Relaxed structures: Sb(0001) on MgF2(110) (rutile structure)

The metal film is strained to fit the substrate, and the learned potential PET-MAD placed it. DFT then relaxed the substrate's upper half and the film's two nearest planes, with the rest of the film rigid.

The substrate's slab alone (60 F and 30 Mg atoms), relaxed in r2SCAN+rVV10:
90
Lattice="-6.5114 -6.0764 0 6.5114 -9.1146 0 0 0 31.9754" pbc="T T F"
F -3.255 -9.119 5.5
F 3.257 -9.119 5.5
F -3.255 -6.081 5.5
F 3.257 -6.081 5.5
F -3.255 -3.042 5.5
Mg 3.258 -10.638 6.635
Mg -3.253 -7.599 6.635
Mg 3.258 -7.599 6.635
Mg -3.253 -4.561 6.635
Mg 3.258 -4.561 6.635
F 1.23 -13.675 6.673
F -1.224 -10.637 6.669
F 1.23 -10.637 6.673
F -5.281 -7.598 6.673
F -1.224 -7.598 6.669
F 1.23 -7.598 6.673
F 5.287 -7.598 6.669
F -1.224 -4.56 6.669
F 1.23 -4.56 6.673
F -1.224 -1.522 6.669
Mg 0.003 -12.156 6.85
Mg 0.003 -9.118 6.85
Mg 0.003 -6.079 6.85
Mg 0.003 -3.041 6.85
Mg 0.003 -0.003 6.85
F -3.253 -9.117 8.052
F 3.258 -9.117 8.052
F -3.253 -6.079 8.052
F 3.258 -6.079 8.052
F -3.253 -3.04 8.052
F 0.001 -12.153 8.767
F 0.001 -9.115 8.767
F 0.001 -6.077 8.767
F 0.001 -3.039 8.767
F 0.001 -0.001 8.767
Mg 0 -13.672 10.04
F -1.971 -10.634 10.04
Mg 0 -10.634 10.04
F 1.971 -10.634 10.04
F 4.54 -10.634 10.04
Mg -3.256 -9.115 10.04
Mg 3.256 -9.115 10.04
F -4.54 -7.596 10.04
F -1.971 -7.595 10.04
Mg 0 -7.596 10.04
F 1.971 -7.595 10.04
F 4.54 -7.596 10.04
Mg -3.256 -6.076 10.04
Mg 3.256 -6.076 10.04
F -4.54 -4.557 10.04
F -1.971 -4.557 10.04
Mg 0 -4.557 10.04
F 1.971 -4.557 10.04
Mg -3.256 -3.038 10.04
Mg 0 -1.519 10.04
F 0 -12.153 11.314
F 0 -9.115 11.314
F 0 -6.077 11.314
F 0 -3.039 11.314
F 0 0 11.314
F -3.253 -9.117 12.028
F 3.258 -9.117 12.028
F -3.253 -6.079 12.028
F 3.258 -6.079 12.028
F -3.253 -3.04 12.028
Mg 0.004 -12.156 13.231
Mg 0.004 -9.117 13.231
Mg -6.507 -6.079 13.231
Mg 0.004 -6.079 13.231
Mg 0.004 -3.041 13.231
F 1.231 -13.675 13.408
F -1.223 -10.637 13.411
F 1.231 -10.637 13.408
Mg 3.26 -10.638 13.445
F -5.28 -7.598 13.408
Mg -3.252 -7.6 13.445
F -1.223 -7.598 13.411
F 1.231 -7.598 13.408
Mg 3.26 -7.6 13.445
F 5.288 -7.598 13.411
Mg -3.252 -4.561 13.445
F -1.223 -4.56 13.411
F 1.231 -4.56 13.408
Mg 3.26 -4.562 13.445
F -1.223 -1.522 13.411
F -3.253 -9.119 14.579
F 3.258 -9.119 14.579
F -3.253 -6.081 14.579
F 3.258 -6.081 14.579
F -3.253 -3.043 14.579

The strained film alone (36 Sb atoms), relaxed in r2SCAN+rVV10:
36
Lattice="-6.5114 -6.0764 0 6.5114 -9.1146 0 0 0 31.9754" pbc="T T F"
Sb -0.752 -12.404 16.638
Sb 2.503 -9.366 16.638
Sb -1.838 -8.353 16.638
Sb 1.418 -5.315 16.638
Sb -2.923 -4.302 16.638
Sb 0.333 -1.264 16.638
Sb 1.751 -11.735 18.128
Sb -2.59 -10.722 18.128
Sb 5.007 -8.697 18.128
Sb 0.666 -7.684 18.128
Sb -3.675 -6.671 18.128
Sb -0.419 -3.633 18.128
Sb 0.857 -14.145 20.432
Sb 4.113 -11.107 20.432
Sb -0.228 -10.094 20.432
Sb 3.027 -7.056 20.432
Sb -1.314 -6.043 20.432
Sb 1.942 -3.005 20.432
Sb -0.952 -12.457 21.942
Sb 2.304 -9.419 21.942
Sb -2.037 -8.406 21.942
Sb 1.218 -5.368 21.942
Sb -3.122 -4.355 21.942
Sb 0.133 -1.317 21.942
Sb 1.58 -11.782 24.213
Sb -2.761 -10.769 24.213
Sb 4.836 -8.744 24.213
Sb 0.495 -7.731 24.213
Sb -3.846 -6.719 24.213
Sb -0.59 -3.68 24.213
Sb 0.857 -14.145 25.723
Sb 4.113 -11.107 25.723
Sb -0.228 -10.094 25.723
Sb 3.027 -7.056 25.723
Sb -1.314 -6.043 25.723
Sb 1.942 -3.005 25.723
